Relaxed surfaces of Zr4GaC2 (P63/mmc)

Miller indices refer to the conventional cell with roughly a = 3.3 Å, c = 24.6 Å. A slab's termination, or an adsorbate's site, needn't be the most stable one. Unless it was free, the lattice is the bulk crystal's, which may come from another functional.

A (10-11) slab (16 C, 8 Ga and 32 Zr atoms), relaxed in r2SCAN:
56
Lattice="3.3335 0 0 1.6667 25.123 0 0 0 29.8167" pbc="T T F"
Zr 1.667 15.99 8.451
Ga 3.333 18.23 8.738
Zr 1.667 20.479 8.981
C 3.333 14.588 9.066
Zr 1.667 13.285 9.916
C 3.333 21.692 9.898
Zr 1.667 0.809 10.349
Ga 1.667 18.016 10.797
Zr 1.667 22.811 10.984
C 3.333 1.966 11.233
Zr 3.333 15.699 11.162
Zr 1.667 10.218 11.518
Zr 3.333 20.171 11.729
C 1.667 14.293 11.947
C 3.333 8.801 12.09
Zr 1.667 2.977 12.457
Zr 3.333 12.917 12.708
C 1.667 21.365 12.801
Zr 3.333 0.326 12.985
Zr 1.667 7.516 12.977
Ga 3.333 17.682 13.475
Ga 3.333 5.11 13.754
Zr 3.333 22.477 13.907
Zr 1.667 15.273 14.007
C 1.667 1.461 14.143
Zr 3.333 9.907 14.187
Zr 1.667 19.896 14.575
C 3.333 13.935 14.801
C 1.667 8.535 15.015
Zr 3.333 2.573 15.242
Zr 1.667 12.562 15.63
C 3.333 21.009 15.673
Zr 3.333 7.196 15.81
Zr 3.333 25.116 15.91
Ga 1.667 17.359 16.063
Ga 1.667 4.787 16.342
Zr 3.333 14.953 16.84
Zr 1.667 22.144 16.831
C 3.333 1.105 17.015
Zr 1.667 9.552 17.109
Zr 3.333 19.492 17.36
C 1.667 13.668 17.727
C 3.333 8.177 17.869
Zr 1.667 2.298 18.088
Zr 3.333 12.251 18.298
C 1.667 20.503 18.584
Zr 1.667 6.77 18.655
Zr 1.667 24.781 18.833
Ga 3.333 4.453 19.019
Zr 3.333 21.66 19.468
C 1.667 0.777 19.919
Zr 3.333 9.184 19.9
Zr 3.333 1.99 20.835
C 1.667 7.881 20.751
Ga 1.667 4.239 21.078
Zr 3.333 6.479 21.366

A (0001) slab (4 C, 2 Ga and 8 Zr atoms), relaxed in r2SCAN:
14
Lattice="3.3335 0 0 -1.6667 2.8869 0 0 0 37.0856" pbc="T T F"
Zr 1.667 0.962 7.512
C 0 1.925 8.753
Zr 0 0 10.023
Ga 1.667 0.962 12.301
Zr 0 0 14.593
C 0 1.925 15.835
Zr 1.667 0.962 17.109
Zr 0 1.925 19.977
C 1.667 0.962 21.25
Zr 0 0 22.493
Ga 0 1.925 24.784
Zr 0 0 27.062
C 1.667 0.962 28.333
Zr 0 1.925 29.573

A (20-21) slab (32 C, 16 Ga and 64 Zr atoms), relaxed in r2SCAN:
112
Lattice="3.3335 0 0 1.6667 49.9967 0 0 0 30.6111" pbc="T T F"
Zr 1.667 16.263 8.596
Ga 3.333 18.514 8.765
Zr 1.667 20.771 8.884
C 3.333 14.898 9.289
C 3.333 22.031 9.732
Zr 3.333 26.276 9.944
Zr 1.667 41.158 10.029
Zr 1.667 13.644 10.211
Ga 3.333 43.409 10.196
Zr 1.667 45.665 10.275
Zr 3.333 35.542 10.456
C 3.333 39.802 10.713
Ga 1.667 18.416 10.831
Zr 1.667 23.208 10.756
C 1.667 27.481 10.761
C 1.667 34.252 11.133
C 3.333 46.937 11.105
Zr 1.667 1.21 11.322
Zr 3.333 16.124 11.321
Zr 3.333 20.615 11.646
Zr 1.667 38.514 11.594
Zr 3.333 28.558 11.927
Zr 1.667 10.674 11.975
C 3.333 2.417 12.139
Zr 1.667 48.119 12.124
C 1.667 14.764 12.183
Zr 3.333 33.051 12.17
Ga 1.667 43.291 12.27
C 3.333 9.29 12.624
Zr 1.667 25.945 12.608
C 1.667 21.865 12.651
Zr 3.333 40.986 12.778
Zr 3.333 13.433 13.017
Zr 3.333 45.527 13.024
Ga 1.667 30.745 13.11
Zr 1.667 35.572 13.138
Zr 1.667 3.496 13.303
Ga 3.333 18.23 13.525
Zr 1.667 8.057 13.579
C 1.667 39.624 13.631
Zr 3.333 23.038 13.693
C 3.333 27.144 13.699
Zr 3.333 0.877 13.979
C 1.667 46.786 14.023
C 3.333 34.259 14.089
Zr 1.667 15.856 14.185
Ga 3.333 5.697 14.484
Zr 1.667 20.5 14.505
Zr 3.333 38.341 14.532
Zr 3.333 10.51 14.657
Zr 1.667 28.317 14.733
Ga 3.333 43.144 14.92
Zr 1.667 32.978 14.986
C 1.667 2.076 15.072
C 3.333 14.563 15.052
Zr 3.333 47.961 15.061
C 3.333 21.672 15.539
Zr 3.333 25.784 15.55
C 1.667 9.186 15.559
Zr 1.667 40.767 15.625
Ga 3.333 30.601 15.691
Zr 1.667 45.427 15.879
Zr 1.667 13.239 15.954
Zr 3.333 3.248 16.107
Ga 1.667 18.051 16.127
Zr 3.333 35.404 16.079
Zr 3.333 7.893 16.426
C 3.333 39.486 16.522
Zr 1.667 22.871 16.632
C 1.667 26.959 16.588
Zr 1.667 0.71 16.918
C 3.333 46.601 16.912
Zr 3.333 15.692 17.032
C 1.667 34.121 16.981
Ga 1.667 5.518 17.086
Zr 3.333 20.252 17.308
Zr 1.667 38.173 17.473
Ga 1.667 43 17.501
Zr 1.667 10.315 17.594
Zr 3.333 28.218 17.587
Zr 3.333 32.758 17.833
C 3.333 1.883 17.96
C 1.667 14.458 17.987
Zr 1.667 47.799 18.003
Ga 1.667 30.454 18.341
C 3.333 8.984 18.428
Zr 3.333 40.694 18.441
C 1.667 21.331 18.472
Zr 1.667 25.626 18.487
Zr 3.333 13.075 18.636
Zr 3.333 45.187 18.685
Zr 1.667 3.133 18.965
Zr 1.667 35.231 19.017
Zr 1.667 7.624 19.291
Zr 3.333 22.538 19.289
C 3.333 26.808 19.506
C 1.667 39.493 19.478
Ga 3.333 5.333 19.78
Zr 3.333 0.541 19.855
C 3.333 33.943 19.898
C 1.667 46.264 19.85
Zr 3.333 38.203 20.155
Zr 1.667 28.079 20.336
Zr 3.333 10.104 20.4
Ga 3.333 30.336 20.415
Zr 1.667 32.587 20.582
Zr 3.333 47.468 20.667
C 1.667 1.717 20.879
C 1.667 8.85 21.323
Zr 3.333 2.977 21.727
Ga 1.667 5.234 21.846
Zr 3.333 7.486 22.015

A (10-18) slab (20 C, 10 Ga and 40 Zr atoms), relaxed in r2SCAN:
70
Lattice="3.3335 0 0 0 34.0031 0 0 0 28.5881" pbc="T T F"
Zr 0 17.192 7.856
C 1.667 18.75 7.947
Zr 1.667 33.483 8.074
Zr 0 20.256 8.163
Ga 1.667 22.425 8.975
Zr 1.667 25.295 8.981
C 0 33.971 9.388
Zr 1.667 15.246 9.859
C 0 16.792 10.059
Zr 0 31.747 10.071
Zr 1.667 18.381 10.26
C 0 25.84 10.264
Zr 1.667 0.326 10.978
Ga 0 20.716 11.033
Zr 0 23.631 11.089
Ga 1.667 3.251 11.49
C 1.667 32.104 11.629
Zr 1.667 26.236 11.879
Zr 0 13.169 11.98
Zr 0 5.813 12.127
C 1.667 14.769 12.078
C 1.667 7.405 12.207
Zr 0 16.381 12.299
Zr 1.667 29.886 12.276
Zr 0 8.899 12.516
C 1.667 24.014 12.637
Ga 0 1.514 13.25
Ga 1.667 18.768 13.167
Zr 0 32.471 13.154
Zr 1.667 21.781 13.255
C 0 30.222 13.793
Zr 1.667 11.278 14.093
Zr 0 24.378 14.146
C 0 12.875 14.229
Zr 1.667 3.884 14.252
Zr 1.667 14.432 14.336
C 0 5.442 14.359
Zr 0 27.943 14.442
Zr 1.667 7.039 14.495
C 0 22.098 14.795
Ga 0 16.802 15.338
Zr 1.667 30.539 15.333
Zr 0 19.849 15.434
Ga 1.667 33.552 15.421
C 1.667 28.306 15.951
Zr 0 9.418 16.072
Zr 0 1.936 16.289
Zr 1.667 22.434 16.313
C 1.667 10.912 16.381
C 1.667 3.548 16.51
Zr 0 12.504 16.462
Zr 0 5.148 16.608
Zr 1.667 26.084 16.709
C 1.667 20.216 16.959
Ga 1.667 15.066 17.098
Zr 0 28.689 17.499
Zr 1.667 17.991 17.61
Ga 0 31.604 17.555
C 0 26.48 18.325
Zr 1.667 33.939 18.328
C 0 1.525 18.529
Zr 0 20.573 18.517
Zr 1.667 3.071 18.729
C 0 18.349 19.2
Zr 1.667 27.025 19.607
Ga 1.667 29.895 19.613
Zr 0 32.065 20.425
Zr 1.667 18.837 20.514
C 1.667 33.57 20.641
Zr 0 1.125 20.732

A (10-17) slab (20 C, 10 Ga and 40 Zr atoms), relaxed in r2SCAN:
70
Lattice="3.3335 0 0 1.6667 32.1123 0 0 0 30.3941" pbc="T T F"
C 1.667 11.014 7.192
Zr 3.333 9.494 7.302
Zr 3.333 12.55 7.386
Zr 3.333 24.727 8.574
Ga 1.667 14.321 8.747
Zr 1.667 7.781 9.538
C 3.333 9.323 9.55
Zr 1.667 10.953 9.554
Zr 3.333 16.235 9.926
C 1.667 25.288 9.89
Ga 3.333 13.132 10.461
Zr 1.667 23.023 10.57
C 1.667 16.895 11.285
Zr 3.333 25.574 11.464
Zr 3.333 5.996 11.799
C 1.667 7.583 11.807
Zr 3.333 9.185 11.84
C 3.333 23.387 12.123
Zr 1.667 14.735 12.183
Ga 1.667 11.684 12.412
Zr 3.333 17.407 12.791
Zr 3.333 21.224 12.887
Zr 1.667 23.83 13.627
Ga 1.667 26.911 13.55
C 3.333 15.252 13.713
C 1.667 31.09 13.973
Zr 1.667 0.503 14.138
Zr 1.667 4.159 14.085
C 3.333 5.79 14.057
Zr 1.667 7.376 14.082
Zr 3.333 29.51 14.082
C 1.667 21.647 14.387
Zr 3.333 13.066 14.487
Ga 3.333 9.816 14.813
Zr 1.667 15.72 15.193
Zr 1.667 19.438 15.201
Ga 3.333 25.342 15.581
Zr 3.333 22.092 15.907
C 1.667 13.51 16.007
Zr 3.333 2.543 16.256
Zr 3.333 5.648 16.312
Zr 1.667 27.781 16.312
C 3.333 29.367 16.337
Zr 1.667 30.999 16.309
C 1.667 4.067 16.421
C 3.333 19.906 16.681
Ga 1.667 8.247 16.844
Zr 1.667 11.327 16.767
Zr 3.333 13.934 17.507
Zr 3.333 17.751 17.603
Ga 1.667 23.474 17.982
Zr 1.667 20.422 18.211
C 3.333 11.771 18.271
Zr 3.333 25.973 18.554
C 1.667 27.575 18.587
Zr 3.333 29.162 18.595
Zr 3.333 9.583 18.93
C 1.667 18.263 19.109
Zr 1.667 12.134 19.824
Ga 3.333 22.025 19.933
C 1.667 9.869 20.504
Zr 3.333 18.923 20.468
Zr 1.667 24.204 20.84
C 3.333 25.835 20.844
Zr 1.667 27.376 20.856
Ga 1.667 20.837 21.647
Zr 3.333 10.431 21.82
Zr 3.333 22.608 23.008
Zr 3.333 25.664 23.092
C 1.667 24.143 23.202

A (10-13) slab (16 C, 8 Ga and 32 Zr atoms), relaxed in r2SCAN with the first 24 atoms held:
56
Lattice="3.3335 0 0 1.6667 26.4167 0 0 0 28.6044" pbc="T T F"
Ga 3.333 4.632 11.802
C 1.667 14.031 12.008
Zr 3.333 12.514 12.5
Zr 3.333 1.841 12.871
Zr 1.667 22.537 12.922
Zr 3.333 19.843 13.006
Zr 3.333 25.564 12.955
Zr 3.333 9.171 13.377
C 1.667 7.654 13.869
Ga 3.333 17.052 14.075
Zr 1.667 14.577 14.234
C 3.333 0.034 14.281
C 1.667 20.704 14.324
Zr 3.333 6.161 14.37
Ga 1.667 3.686 14.529
C 3.333 13.084 14.735
Zr 1.667 11.567 15.227
Zr 1.667 0.895 15.598
Zr 3.333 21.59 15.65
Zr 1.667 18.896 15.734
Zr 1.667 24.618 15.682
Zr 1.667 8.224 16.104
C 3.333 6.707 16.596
Ga 1.667 16.106 16.802
Zr 1.667 1.008 7.768
C 3.333 1.973 8.823
Zr 1.667 16.409 8.939
C 3.333 14.901 9.249
Ga 3.333 18.57 9.67
Zr 1.667 13.449 9.819
Zr 3.333 0.065 10.243
Zr 1.667 2.781 10.207
Zr 1.667 20.746 10.404
Zr 1.667 10.09 10.836
C 3.333 8.589 11.088
Zr 3.333 15.551 11.52
C 1.667 0.956 11.554
Ga 1.667 17.914 11.646
C 3.333 21.689 11.577
Zr 1.667 7.124 11.656
Zr 3.333 13.614 16.948
Ga 3.333 2.824 16.959
C 3.333 25.465 17.027
Zr 1.667 5.187 17.084
C 3.333 19.782 17.05
C 1.667 12.149 17.516
Zr 3.333 10.648 17.768
Zr 1.667 26.409 18.201
Zr 3.333 17.957 18.398
Zr 1.667 20.673 18.361
Zr 3.333 7.289 18.786
Ga 1.667 2.168 18.934
C 1.667 5.837 19.356
Zr 3.333 4.329 19.666
C 1.667 18.765 19.782
Zr 3.333 19.73 20.836

A (10-14) slab (16 C, 8 Ga and 32 Zr atoms), relaxed in r2SCAN with the first 22 atoms held:
56
Lattice="3.3335 0 0 0 27.4987 0 0 0 26.1798" pbc="T T F"
Ga 1.667 14.967 10.907
C 1.667 10.953 11.17
Zr 0 9.395 11.509
C 0 18.576 11.516
C 0 24.298 12.043
Zr 0 5.981 12.05
C 1.667 4.423 12.39
Ga 1.667 0.409 12.653
Zr 0 2.888 12.74
Zr 0 16.638 12.74
Zr 1.667 19.326 12.924
Zr 0 22.336 13.256
Zr 1.667 11.275 13.44
Zr 1.667 25.025 13.44
Ga 0 13.754 13.527
C 0 9.741 13.79
Zr 1.667 8.183 14.129
C 1.667 17.364 14.136
Zr 1.667 4.769 14.67
C 1.667 23.086 14.663
C 0 3.21 15.01
Ga 0 26.696 15.273
Zr 0 18.677 7.632
Zr 1.667 13.619 8.297
Zr 0 24.13 8.309
Ga 0 15.934 8.532
C 0 12.121 8.553
C 1.667 19.592 8.694
Zr 1.667 10.593 8.959
C 1.667 25.157 9.274
Zr 1.667 7.132 9.618
C 0 5.6 9.723
Zr 1.667 4.103 10.145
Zr 0 20.455 10.1
Zr 1.667 17.756 10.163
Ga 0 1.473 10.315
Zr 0 26.085 10.658
Zr 1.667 23.345 10.773
Zr 0 12.498 10.863
Zr 1.667 1.666 15.316
Zr 0 18.317 15.407
Zr 1.667 15.578 15.522
Ga 1.667 12.691 15.865
Zr 0 10.06 16.035
Zr 0 23.906 16.017
Zr 1.667 21.207 16.079
C 1.667 8.564 16.457
Zr 0 7.031 16.562
C 0 16.505 16.906
Zr 0 3.57 17.221
C 0 22.07 17.485
C 1.667 2.042 17.626
Ga 1.667 25.728 17.648
Zr 0 0.545 17.882
Zr 1.667 17.532 17.871
Zr 1.667 22.985 18.548

A (10-15) slab (20 C, 10 Ga and 40 Zr atoms), relaxed in r2SCAN:
70
Lattice="3.3335 0 0 1.6667 28.8303 0 0 0 31.8885" pbc="T T F"
Zr 1.667 0.165 8.296
C 1.667 15.193 9.049
Zr 3.333 16.75 9.008
Zr 3.333 13.714 9.397
C 3.333 0.935 9.501
Ga 1.667 18.715 10.094
Zr 1.667 27.641 10.546
Zr 3.333 20.819 10.916
Zr 1.667 1.473 11.01
Zr 1.667 15.521 11.388
C 3.333 13.896 11.634
Zr 1.667 12.36 11.919
Ga 3.333 17.823 11.987
C 3.333 28.257 12.017
C 1.667 21.718 12.137
C 3.333 7.281 12.532
Zr 1.667 8.811 12.465
Ga 3.333 3.113 12.853
Zr 1.667 5.743 12.911
Zr 3.333 26.251 13.124
Zr 3.333 0.11 13.429
Zr 1.667 19.741 13.387
Zr 3.333 22.483 13.531
Zr 3.333 14.191 13.915
Ga 1.667 16.753 14.112
C 1.667 12.641 14.178
Zr 3.333 11.04 14.441
C 1.667 26.912 14.537
C 3.333 20.523 14.808
Zr 3.333 7.564 14.874
Ga 1.667 1.889 15.161
C 1.667 5.974 15.156
Zr 3.333 4.431 15.439
Zr 1.667 24.868 15.696
Zr 3.333 18.49 15.927
Zr 3.333 27.608 15.962
Zr 1.667 21.229 16.193
Zr 1.667 12.836 16.449
C 3.333 11.293 16.733
Ga 3.333 15.378 16.727
Zr 1.667 9.704 17.015
C 3.333 25.574 17.081
Zr 1.667 6.227 17.448
C 1.667 19.186 17.351
C 3.333 4.627 17.71
Ga 3.333 0.515 17.776
Zr 1.667 3.076 17.974
Zr 3.333 23.615 18.358
Zr 1.667 17.157 18.459
Zr 1.667 26.357 18.501
Zr 3.333 19.846 18.764
Zr 3.333 11.524 18.978
Ga 1.667 14.155 19.035
Zr 3.333 8.457 19.424
C 1.667 9.986 19.356
C 1.667 24.38 19.751
C 3.333 17.841 19.871
Ga 3.333 28.275 19.902
Zr 3.333 4.907 19.969
C 1.667 3.372 20.254
Zr 3.333 1.746 20.5
Zr 3.333 15.794 20.879
Zr 3.333 25.279 20.972
Zr 1.667 18.457 21.343
Ga 1.667 27.383 21.795
C 1.667 16.333 22.387
Zr 1.667 3.553 22.492
C 3.333 2.074 22.839
Zr 1.667 0.517 22.88
Zr 3.333 17.103 23.592

A (10-15) slab (32 C, 16 Ga and 64 Zr atoms), relaxed in r2SCAN:
112
Lattice="3.3335 0 0 1.6667 28.8303 0 0 0 39.3855" pbc="T T F"
Zr 1.667 0.671 7.845
C 3.333 1.402 9.074
C 1.667 15.329 9.317
Zr 3.333 16.882 9.328
Zr 3.333 13.835 9.611
Zr 1.667 28.066 10.043
Ga 1.667 18.792 10.513
Zr 1.667 1.882 10.598
Zr 3.333 20.828 11.485
C 3.333 28.643 11.538
Zr 1.667 15.566 11.677
C 3.333 13.938 11.85
Zr 1.667 12.403 12.082
C 3.333 7.45 12.43
Zr 1.667 8.97 12.393
Ga 3.333 17.815 12.352
Ga 3.333 3.372 12.55
Zr 3.333 26.623 12.579
Zr 1.667 5.905 12.749
C 1.667 21.622 12.773
Zr 3.333 0.442 12.976
Zr 1.667 19.564 13.916
C 1.667 27.237 14.015
Zr 3.333 14.146 14.138
Zr 3.333 22.286 14.196
C 1.667 12.596 14.359
Ga 1.667 16.607 14.508
Zr 3.333 11.008 14.555
Ga 1.667 2.056 14.823
Zr 3.333 7.635 14.795
C 1.667 6.043 15.003
Zr 1.667 25.226 15.115
Zr 3.333 4.503 15.224
C 3.333 20.27 15.37
Zr 3.333 27.899 15.486
Zr 3.333 18.208 16.419
C 3.333 25.87 16.548
Zr 1.667 12.74 16.642
Zr 1.667 20.875 16.802
C 3.333 11.18 16.864
Ga 3.333 15.233 16.931
Zr 1.667 9.605 17.091
Zr 1.667 6.183 17.303
Ga 3.333 0.54 17.478
C 3.333 4.591 17.507
Zr 3.333 23.799 17.538
Zr 1.667 3.027 17.714
C 1.667 18.815 17.873
Zr 1.667 26.455 18.009
Zr 1.667 16.759 18.908
C 1.667 24.401 19.022
Zr 3.333 11.328 19.151
Zr 3.333 19.419 19.342
C 1.667 9.77 19.385
Ga 1.667 13.793 19.433
Zr 3.333 8.192 19.582
Zr 3.333 4.74 19.803
C 1.667 3.161 20.001
Zr 1.667 22.342 20.044
Ga 3.333 27.968 19.952
Zr 3.333 1.603 20.234
C 3.333 17.361 20.363
Zr 3.333 25.003 20.477
Zr 3.333 15.307 21.376
C 3.333 22.947 21.512
Zr 1.667 9.904 21.671
Zr 1.667 17.962 21.847
C 3.333 8.34 21.879
Ga 3.333 12.391 21.908
Zr 1.667 6.748 22.083
Zr 1.667 3.326 22.295
C 3.333 1.751 22.521
Ga 1.667 26.529 22.455
Zr 3.333 20.887 22.583
Zr 1.667 0.191 22.743
C 1.667 15.892 22.837
Zr 1.667 23.553 22.967
Zr 1.667 13.862 23.899
C 1.667 21.491 24.015
Zr 3.333 8.428 24.162
Zr 3.333 16.535 24.27
C 1.667 6.888 24.382
Zr 3.333 5.296 24.59
Ga 1.667 10.875 24.562
Zr 3.333 1.923 24.83
Ga 3.333 25.154 24.877
C 1.667 0.335 25.027
Zr 1.667 19.476 25.189
Zr 1.667 27.615 25.248
C 3.333 14.524 25.37
Zr 3.333 22.197 25.469
Zr 3.333 12.489 26.41
Zr 1.667 7.027 26.636
C 3.333 20.139 26.613
Ga 3.333 9.56 26.835
Zr 1.667 15.138 26.806
Zr 1.667 3.962 26.993
C 3.333 5.481 26.955
Ga 1.667 23.947 27.034
Zr 1.667 0.528 27.304
C 1.667 27.824 27.536
Zr 3.333 26.196 27.709
C 1.667 13.119 27.847
Zr 1.667 20.934 27.901
Zr 1.667 11.049 28.787
Ga 3.333 22.969 28.873
Zr 3.333 13.696 29.342
Zr 1.667 27.926 29.774
Zr 1.667 24.88 30.057
C 3.333 26.432 30.069
C 3.333 11.529 30.311
Zr 1.667 12.261 31.541

A (10-17) slab (20 C, 10 Ga and 40 Zr atoms), relaxed in r2SCAN:
70
Lattice="3.3335 0 0 1.6667 32.1123 0 0 0 29.6462" pbc="T T F"
Zr 3.333 31.892 7.888
C 3.333 0.368 9.164
Zr 1.667 15.098 9.296
C 3.333 16.65 9.265
Zr 1.667 18.181 9.383
Zr 3.333 23.298 9.762
Ga 3.333 20.419 10.022
Zr 1.667 30.313 10.007
Zr 1.667 0.839 10.72
Ga 1.667 3.846 10.943
C 1.667 23.978 10.99
C 1.667 8.057 11.263
Zr 3.333 6.487 11.363
Zr 3.333 9.581 11.461
Zr 3.333 13.263 11.502
C 1.667 14.851 11.516
C 3.333 30.78 11.538
Zr 3.333 16.463 11.593
Zr 1.667 21.839 12.003
Ga 1.667 18.882 12.223
Zr 3.333 28.598 12.328
Zr 3.333 24.523 12.553
Ga 3.333 2.249 12.842
Zr 1.667 31.254 13.029
C 3.333 22.387 13.512
Zr 1.667 4.727 13.633
C 3.333 6.308 13.624
Zr 1.667 7.917 13.611
Zr 1.667 11.47 13.725
C 3.333 13.093 13.768
Zr 1.667 14.68 13.807
C 1.667 29.033 13.81
Zr 3.333 20.211 14.32
Ga 3.333 17.204 14.41
Zr 1.667 26.809 14.678
Zr 1.667 22.882 14.968
Ga 1.667 0.374 15.237
Zr 3.333 29.48 15.326
Zr 3.333 2.899 15.839
C 1.667 20.658 15.836
C 1.667 4.486 15.879
Zr 3.333 6.109 15.921
Zr 3.333 9.662 16.035
C 1.667 11.271 16.022
Zr 3.333 12.851 16.013
C 3.333 27.304 16.134
Zr 1.667 18.437 16.617
Ga 1.667 15.329 16.804
Zr 3.333 25.168 17.094
Zr 3.333 21.093 17.318
Ga 1.667 30.809 17.423
Zr 1.667 27.852 17.644
Zr 1.667 1.116 18.053
C 3.333 2.728 18.13
Zr 1.667 4.316 18.144
C 3.333 18.911 18.108
Zr 1.667 7.998 18.185
Zr 1.667 11.092 18.283
C 3.333 9.521 18.383
Ga 3.333 13.733 18.703
C 1.667 25.713 18.656
Zr 3.333 16.74 18.926
Zr 1.667 19.378 19.639
Ga 3.333 29.272 19.624
Zr 3.333 26.394 19.884
Zr 3.333 2.481 20.35
Zr 1.667 31.51 20.263
C 1.667 0.929 20.382
C 1.667 17.21 20.482
Zr 3.333 17.799 21.758

A (1 0 -1 15) slab (32 C, 16 Ga and 64 Zr atoms), relaxed in r2SCAN with the first 42 atoms held:
112
Lattice="3.3335 0 0 1.6667 49.9798 0 0 0 26.4472" pbc="T T F"
C 3.333 40.685 11.118
Zr 1.667 12.989 11.24
C 1.667 15.279 11.358
Zr 1.667 17.581 11.499
Zr 3.333 3.202 11.603
Ga 3.333 7.679 11.662
Zr 1.667 42.154 11.74
Zr 3.333 47.756 11.825
Ga 3.333 32.252 11.902
Zr 3.333 36.728 11.961
Zr 1.667 22.35 12.065
C 1.667 24.652 12.206
Zr 1.667 26.942 12.324
C 1.667 49.225 12.446
C 1.667 38.184 12.56
Zr 3.333 10.488 12.682
C 3.333 12.777 12.8
Zr 3.333 15.08 12.941
Zr 1.667 0.701 13.045
Ga 1.667 5.178 13.103
Zr 3.333 39.653 13.181
Ga 1.667 29.751 13.344
Zr 1.667 45.255 13.266
Zr 1.667 34.227 13.403
Zr 3.333 19.848 13.506
C 3.333 22.151 13.647
Zr 3.333 24.44 13.765
C 3.333 46.724 13.887
C 3.333 35.683 14.001
Zr 1.667 7.987 14.123
C 1.667 10.276 14.241
Zr 1.667 12.579 14.382
Ga 3.333 2.676 14.545
Zr 1.667 48.18 14.486
Zr 1.667 37.152 14.623
Zr 3.333 42.754 14.708
Ga 3.333 27.249 14.785
Zr 3.333 31.726 14.844
Zr 1.667 17.347 14.948
C 1.667 19.65 15.089
Zr 1.667 21.939 15.207
C 1.667 44.223 15.329
Zr 3.333 5.293 7.579
Ga 1.667 39.571 7.733
Zr 1.667 44.251 7.728
Zr 3.333 29.983 7.819
Zr 3.333 34.238 7.979
C 1.667 6.775 8.107
C 3.333 32.145 8.097
C 3.333 45.667 8.246
Zr 1.667 18.15 8.45
Zr 3.333 8.163 8.739
C 1.667 20.327 8.715
Zr 1.667 22.434 8.652
Zr 1.667 2.824 8.944
Ga 3.333 37.116 9.019
Zr 1.667 47.039 9.02
Zr 3.333 41.686 9.052
Zr 1.667 27.355 9.161
C 1.667 29.666 9.296
Ga 3.333 11.365 9.382
Zr 1.667 31.98 9.534
C 3.333 4.258 9.569
C 1.667 43.161 9.672
Zr 3.333 15.54 9.808
C 3.333 17.825 9.896
Zr 3.333 20.172 10.136
Zr 1.667 5.714 10.218
Zr 3.333 0.245 10.396
Ga 1.667 34.76 10.437
Zr 3.333 44.645 10.351
Ga 1.667 9.666 10.486
Zr 1.667 39.207 10.542
Zr 3.333 24.794 10.616
C 3.333 27.121 10.704
Zr 3.333 29.417 10.888
C 1.667 1.721 10.962
C 1.667 33.207 15.485
Zr 3.333 5.512 15.559
C 3.333 7.808 15.743
Zr 3.333 10.134 15.831
Zr 3.333 45.701 15.905
Ga 1.667 0.169 16.011
Ga 1.667 25.262 15.961
Zr 3.333 34.683 16.051
Zr 1.667 40.264 16.096
Zr 1.667 29.214 16.23
Zr 3.333 14.756 16.311
C 3.333 17.103 16.552
Zr 3.333 19.388 16.64
C 3.333 41.747 16.775
Zr 1.667 2.948 16.913
C 3.333 30.67 16.878
Ga 3.333 23.564 17.065
C 1.667 5.262 17.151
Zr 1.667 7.574 17.286
Zr 3.333 37.869 17.427
Zr 1.667 43.222 17.396
Ga 1.667 47.792 17.428
Zr 1.667 32.104 17.503
C 1.667 14.601 17.732
Zr 3.333 26.765 17.709
Zr 1.667 12.494 17.795
Zr 1.667 16.778 17.997
C 1.667 39.241 18.201
C 1.667 28.153 18.34
C 3.333 2.783 18.35
Zr 3.333 0.69 18.469
Zr 3.333 4.945 18.628
Zr 3.333 40.657 18.719
Ga 3.333 45.337 18.715
Zr 3.333 29.636 18.869

A (10-15) slab (20 C, 10 Ga and 40 Zr atoms), relaxed in r2SCAN:
70
Lattice="3.3335 0 0 1.6667 28.8303 0 0 0 29.3895" pbc="T T F"
Zr 3.333 28.634 8.106
Zr 1.667 22.102 8.502
Zr 3.333 16.969 8.957
C 1.667 15.451 9.131
C 3.333 0.646 9.245
Ga 1.667 19.296 9.267
Zr 3.333 13.897 9.468
C 3.333 22.991 9.593
C 1.667 8.714 10.104
Zr 3.333 10.256 10.102
Ga 1.667 4.458 10.431
Zr 3.333 7.179 10.43
Zr 1.667 27.478 10.517
Zr 1.667 1.414 10.674
Zr 3.333 21.071 10.959
Zr 1.667 23.801 11.041
Zr 1.667 15.722 11.453
Ga 3.333 18.208 11.634
C 3.333 14.162 11.695
Zr 1.667 12.574 11.907
C 3.333 28.285 11.903
Zr 1.667 8.94 12.445
C 1.667 21.861 12.352
Ga 3.333 3.196 12.544
C 3.333 7.34 12.684
Zr 1.667 5.789 12.936
Zr 3.333 26.262 13.054
Zr 3.333 0.177 13.287
Zr 1.667 19.857 13.519
Zr 3.333 22.589 13.718
Zr 3.333 14.361 13.964
Ga 1.667 16.928 14.128
C 1.667 12.777 14.198
Zr 3.333 11.191 14.425
C 1.667 26.981 14.47
C 3.333 20.562 14.92
Zr 3.333 7.522 14.965
C 1.667 5.936 15.191
Ga 1.667 1.785 15.262
Zr 3.333 4.351 15.426
Zr 1.667 24.954 15.671
Zr 3.333 27.686 15.871
Zr 3.333 18.536 16.102
Zr 1.667 21.281 16.335
Zr 1.667 12.924 16.453
C 3.333 11.373 16.706
Ga 3.333 15.516 16.846
Zr 1.667 9.772 16.944
C 3.333 25.682 17.038
Zr 1.667 6.138 17.482
C 1.667 19.258 17.487
C 3.333 4.551 17.695
Ga 3.333 0.504 17.755
Zr 1.667 2.991 17.937
Zr 3.333 23.742 18.349
Zr 1.667 26.472 18.431
Zr 1.667 17.299 18.715
Zr 3.333 20.065 18.873
Zr 3.333 11.534 18.96
Ga 1.667 14.255 18.959
Zr 3.333 8.456 19.287
C 1.667 9.999 19.285
C 1.667 24.552 19.797
Zr 3.333 4.816 19.922
C 3.333 18.066 20.145
Ga 3.333 28.247 20.123
C 1.667 3.261 20.259
Zr 3.333 1.744 20.432
Zr 3.333 25.441 20.887
Zr 1.667 18.909 21.283
